Relaxed structures: Fd-3m LuRh2(110) on I4/m Hf5Te4(100)

2 cells of LuRh2(110) on 2 of Hf5Te4(100), with [001] along [001]; the film is strained by +2.1% and +2.1% in the plane and −1.5% along its normal. The learned potential PET-MAD placed the film on the substrate, for up to three pairs of terminations. DFT then relaxed up to 6 Å on each side of the interface, with the rest of the substrate held and the rest of the film rigid, and the same atoms of each slab alone.

The interface (30 Hf, 20 Lu, 40 Rh and 24 Te atoms), relaxed in r2SCAN+rVV10:
114
Lattice="7.5469 0 0 0 10.664 0 0 0 43.2" pbc="T T F"
Te 0.001 0.591 7.412
Te 3.774 0.591 7.412
Hf 1.885 9.455 8.658
Hf 5.659 9.455 8.658
Hf 1.886 1.829 9.242
Hf 5.66 1.829 9.242
Te 0.001 7.634 9.873
Te 3.774 7.634 9.873
Hf 3.771 0.004 10.553
Hf 7.545 0.004 10.553
Te 0 3.125 10.999
Te 3.773 3.125 10.999
Hf 1.888 8.607 11.901
Hf 5.661 8.607 11.901
Hf 1.888 1.445 12.508
Hf 5.662 1.445 12.508
Te 1.887 5.873 12.808
Te 5.66 5.873 12.808
Te 0 10.116 13.536
Te 3.774 10.116 13.536
Hf 0 3.924 13.803
Hf 3.774 3.924 13.803
Hf 0 7.357 14.42
Hf 3.773 7.357 14.42
Te 1.887 2.293 15.28
Te 5.66 2.293 15.28
Hf 1.887 5.332 15.829
Hf 5.66 5.332 15.829
Te 1.887 8.371 16.377
Te 5.66 8.371 16.377
Hf 0 3.307 17.237
Hf 3.774 3.307 17.237
Hf 0 6.74 17.854
Hf 3.774 6.74 17.854
Te 0 0.548 18.121
Te 3.773 0.548 18.121
Te 1.877 4.798 18.866
Te 5.662 4.803 18.852
Hf 1.912 9.24 19.114
Hf 5.651 9.246 19.058
Hf 5.665 2.042 19.712
Hf 1.856 2.051 19.733
Te 3.819 7.723 20.649
Te 7.511 7.736 20.567
Hf 7.42 0.035 21.194
Hf 3.922 10.66 21.178
Te 3.745 3.114 21.583
Te 7.493 3.008 21.8
Hf 1.791 8.714 22.736
Hf 2.023 1.24 23.037
Te 1.835 5.846 23.216
Te 5.973 9.388 23.36
Hf 5.312 1.695 23.552
Hf 6.13 4.882 23.84
Rh 3.721 4.083 24.078
Rh 3.448 10.127 24.218
Rh 0.233 2.309 24.507
Rh 0.093 7.422 24.476
Lu 3.001 7.45 25.678
Lu 0.862 10.076 25.7
Rh 5.701 0.685 25.832
Rh 5.713 3.345 25.88
Lu 1.061 4.716 25.929
Rh 5.686 6.07 25.946
Rh 5.723 8.701 25.888
Lu 2.942 1.972 25.958
Rh 3.741 4.676 26.968
Rh 3.722 10.007 27.034
Rh 0.08 2.043 27.113
Rh 0.055 7.36 27.122
Rh 1.924 8.678 28.332
Lu 6.608 9.965 28.321
Rh 1.901 0.664 28.387
Lu 4.844 1.993 28.4
Rh 1.94 3.341 28.401
Lu 6.59 4.699 28.363
Rh 1.954 6.035 28.351
Lu 4.73 7.388 28.368
Rh 3.836 4.687 29.604
Rh 3.817 10.013 29.625
Rh 0.047 2.019 29.673
Rh 0.049 7.338 29.667
Rh 5.695 0.68 30.877
Lu 2.849 2.017 30.879
Rh 5.694 3.348 30.876
Lu 0.993 4.681 30.879
Rh 5.695 6.012 30.877
Lu 2.849 7.349 30.879
Rh 5.694 8.68 30.876
Lu 0.993 10.013 30.879
Rh 0.004 2.014 32.228
Rh 3.839 4.678 32.229
Rh 0.004 7.346 32.228
Rh 3.839 10.01 32.229
Lu 4.814 2.009 33.347
Lu 6.576 4.678 33.346
Lu 4.814 7.341 33.347
Lu 6.576 10.01 33.346
Rh 1.921 0.679 33.401
Rh 1.922 3.344 33.404
Rh 1.921 6.011 33.401
Rh 1.922 8.676 33.404
Rh 0.151 2.01 34.852
Rh 3.692 4.676 34.855
Rh 0.151 7.342 34.852
Rh 3.692 10.008 34.855
Rh 5.695 0.677 35.726
Rh 5.697 3.343 35.727
Rh 5.695 6.009 35.726
Rh 5.697 8.675 35.727
Lu 2.981 2.014 35.806
Lu 0.857 4.674 35.808
Lu 2.981 7.346 35.806
Lu 0.857 10.006 35.808

The strained slab of Fd-3m LuRh2(110) alone (20 Lu and 40 Rh atoms), relaxed in r2SCAN+rVV10:
60
Lattice="7.5469 0 0 0 10.664 0 0 0 25.6" pbc="T T F"
Rh 0.265 2.037 7.219
Rh 3.518 4.704 7.219
Rh 0.265 7.369 7.219
Rh 3.518 10.036 7.219
Lu 2.886 2.036 8.209
Lu 0.897 4.702 8.209
Lu 2.886 7.368 8.209
Lu 0.897 10.034 8.209
Rh 5.665 0.704 8.439
Rh 5.665 3.37 8.438
Rh 5.665 6.036 8.439
Rh 5.665 8.702 8.438
Rh 0.015 2.038 9.707
Rh 3.769 4.703 9.708
Rh 0.015 7.37 9.707
Rh 3.769 10.035 9.708
Lu 4.75 2.038 10.843
Lu 6.58 4.704 10.844
Lu 4.75 7.37 10.843
Lu 6.58 10.036 10.844
Rh 1.892 0.706 10.952
Rh 1.891 3.372 10.953
Rh 1.892 6.038 10.952
Rh 1.891 8.704 10.953
Rh 0.012 2.038 12.251
Rh 3.77 4.705 12.252
Rh 0.012 7.37 12.251
Rh 3.77 10.037 12.252
Rh 5.665 0.704 13.461
Lu 2.82 2.041 13.463
Rh 5.665 3.372 13.46
Lu 0.964 4.705 13.463
Rh 5.665 6.036 13.461
Lu 2.82 7.373 13.463
Rh 5.665 8.704 13.46
Lu 0.964 10.037 13.463
Rh 7.522 2.038 14.812
Rh 3.809 4.702 14.813
Rh 7.522 7.37 14.812
Rh 3.809 10.034 14.813
Lu 4.785 2.033 15.931
Lu 6.547 4.702 15.93
Lu 4.785 7.365 15.931
Lu 6.547 10.034 15.93
Rh 1.892 0.703 15.985
Rh 1.893 3.368 15.988
Rh 1.892 6.035 15.985
Rh 1.893 8.7 15.988
Rh 0.122 2.034 17.436
Rh 3.663 4.7 17.439
Rh 0.122 7.366 17.436
Rh 3.663 10.032 17.439
Rh 5.666 0.701 18.31
Rh 5.668 3.367 18.311
Rh 5.666 6.033 18.31
Rh 5.668 8.699 18.311
Lu 2.952 2.038 18.39
Lu 0.827 4.698 18.392
Lu 2.952 7.37 18.39
Lu 0.827 10.03 18.392

The interface (30 Hf, 20 Lu, 40 Rh and 24 Te atoms), relaxed in r2SCAN+rVV10:
114
Lattice="7.5469 0 0 0 10.664 0 0 0 43.2" pbc="T T F"
Te 0.001 0.591 6.753
Te 3.774 0.591 6.753
Hf 1.885 9.455 7.999
Hf 5.659 9.455 7.999
Hf 1.886 1.829 8.583
Hf 5.66 1.829 8.583
Te 0.001 7.634 9.215
Te 3.774 7.634 9.215
Hf 3.771 0.004 9.894
Hf 7.545 0.004 9.894
Te 0 3.125 10.34
Te 3.773 3.125 10.34
Hf 1.888 8.607 11.242
Hf 5.661 8.607 11.242
Hf 1.888 1.445 11.849
Hf 5.662 1.445 11.849
Te 1.887 5.873 12.149
Te 5.66 5.873 12.149
Te 0 10.116 12.877
Te 3.774 10.116 12.877
Hf 0 3.924 13.145
Hf 3.774 3.924 13.145
Hf 0 7.357 13.762
Hf 3.773 7.357 13.762
Te 1.887 2.293 14.622
Te 5.66 2.293 14.622
Hf 1.887 5.332 15.17
Hf 5.66 5.332 15.17
Te 1.887 8.371 15.718
Te 5.66 8.371 15.718
Hf 0 3.307 16.578
Hf 3.774 3.307 16.578
Hf 0 6.74 17.195
Hf 3.774 6.74 17.195
Te 0 0.548 17.462
Te 3.773 0.548 17.462
Te 1.88 4.804 18.189
Te 5.671 4.802 18.187
Hf 1.979 9.174 18.524
Hf 5.6 9.212 18.465
Hf 1.872 2.071 19.06
Hf 5.657 2.057 19.063
Te 7.502 7.626 19.943
Te 3.884 7.531 20.162
Hf 7.473 0 20.352
Hf 3.891 10.597 20.483
Te 3.741 3.143 20.98
Te 7.523 3.051 21.182
Hf 1.85 8.467 21.98
Hf 2.025 1.178 22.267
Hf 5.363 1.709 22.822
Hf 6.037 6.924 22.796
Te 7.119 9.909 22.971
Te 3.757 9.947 23.604
Rh 0.348 2.158 23.819
Rh 0.654 7.242 23.926
Lu 0.874 4.638 24.858
Rh 5.758 8.476 24.863
Rh 5.834 5.768 25.007
Rh 5.99 0.502 25.149
Rh 5.686 3.174 25.111
Lu 3.165 7.116 25.098
Lu 2.992 2.059 25.259
Lu 1.202 9.925 25.367
Rh 3.894 4.615 26.281
Rh 3.969 9.892 26.348
Rh 0.214 2.001 26.377
Rh 0.062 7.295 26.441
Lu 4.965 1.92 27.649
Rh 2.027 5.941 27.607
Lu 4.934 7.255 27.641
Rh 2.098 0.628 27.688
Rh 2.047 3.314 27.676
Lu 6.796 4.588 27.67
Rh 2.071 8.576 27.664
Lu 6.707 9.914 27.721
Rh 0.162 1.914 28.91
Rh 3.963 4.638 28.914
Rh 0.183 7.252 28.938
Rh 3.95 9.931 28.959
Rh 5.857 0.604 30.198
Lu 3.011 1.94 30.199
Rh 5.856 3.271 30.197
Lu 1.156 4.604 30.2
Rh 5.857 5.936 30.198
Lu 3.011 7.272 30.199
Rh 5.856 8.603 30.197
Lu 1.156 9.936 30.2
Rh 0.216 1.937 31.439
Rh 0.216 7.269 31.439
Rh 3.991 4.603 31.559
Rh 3.991 9.935 31.559
Lu 6.749 4.602 32.74
Lu 6.749 9.934 32.74
Rh 2.063 0.59 32.76
Lu 4.919 1.933 32.751
Rh 2.064 3.281 32.761
Rh 2.063 5.922 32.76
Lu 4.919 7.265 32.751
Rh 2.064 8.613 32.761
Rh 0.157 1.935 33.947
Rh 0.157 7.267 33.947
Rh 3.868 4.599 34.208
Rh 3.868 9.931 34.208
Rh 5.857 0.604 35.156
Rh 5.857 3.262 35.159
Rh 5.857 5.936 35.156
Rh 5.857 8.594 35.159
Lu 2.994 1.934 35.255
Lu 2.994 7.266 35.255
Lu 0.924 4.596 35.383
Lu 0.924 9.928 35.383
Rh 0.505 1.934 36.416
Rh 0.505 7.266 36.416

The strained slab of Fd-3m LuRh2(110) alone (20 Lu and 40 Rh atoms), relaxed in r2SCAN+rVV10:
60
Lattice="7.5469 0 0 0 10.664 0 0 0 25.6" pbc="T T F"
Rh 0.539 1.941 6.59
Rh 0.539 7.274 6.59
Lu 0.952 4.606 7.631
Lu 0.951 9.938 7.63
Lu 2.987 1.94 7.779
Lu 2.988 7.273 7.779
Rh 5.889 0.617 7.885
Rh 5.887 3.264 7.885
Rh 5.888 5.949 7.885
Rh 5.887 8.596 7.885
Rh 3.904 4.607 8.873
Rh 3.904 9.939 8.873
Rh 0.213 1.942 9.074
Rh 0.213 7.272 9.074
Lu 4.943 1.941 10.241
Lu 4.943 7.273 10.241
Rh 2.091 0.605 10.282
Rh 2.09 3.28 10.282
Lu 6.759 4.607 10.262
Rh 2.091 5.937 10.282
Rh 2.09 8.612 10.282
Lu 6.76 9.939 10.262
Rh 0.188 1.941 11.546
Rh 3.993 4.608 11.518
Rh 0.188 7.274 11.546
Rh 3.993 9.94 11.518
Rh 5.875 0.608 12.81
Lu 3.029 1.944 12.812
Rh 5.874 3.275 12.809
Lu 1.173 4.608 12.812
Rh 5.875 5.94 12.81
Lu 3.029 7.276 12.812
Rh 5.874 8.607 12.809
Lu 1.173 9.94 12.812
Rh 0.234 1.941 14.051
Rh 0.234 7.273 14.051
Rh 4.009 4.606 14.172
Rh 4.009 9.938 14.172
Rh 2.081 0.594 15.372
Lu 4.936 1.936 15.363
Rh 2.082 3.284 15.373
Lu 6.767 4.605 15.352
Rh 2.081 5.926 15.372
Lu 4.936 7.268 15.363
Rh 2.082 8.616 15.373
Lu 6.767 9.937 15.352
Rh 0.175 1.938 16.559
Rh 0.175 7.271 16.559
Rh 3.886 4.603 16.82
Rh 3.886 9.935 16.82
Rh 5.875 0.608 17.768
Rh 5.875 3.265 17.771
Rh 5.875 5.94 17.768
Rh 5.875 8.597 17.771
Lu 3.012 1.937 17.867
Lu 3.012 7.269 17.867
Lu 0.942 4.599 17.995
Lu 0.942 9.931 17.995
Rh 0.523 1.937 19.028
Rh 0.523 7.269 19.028
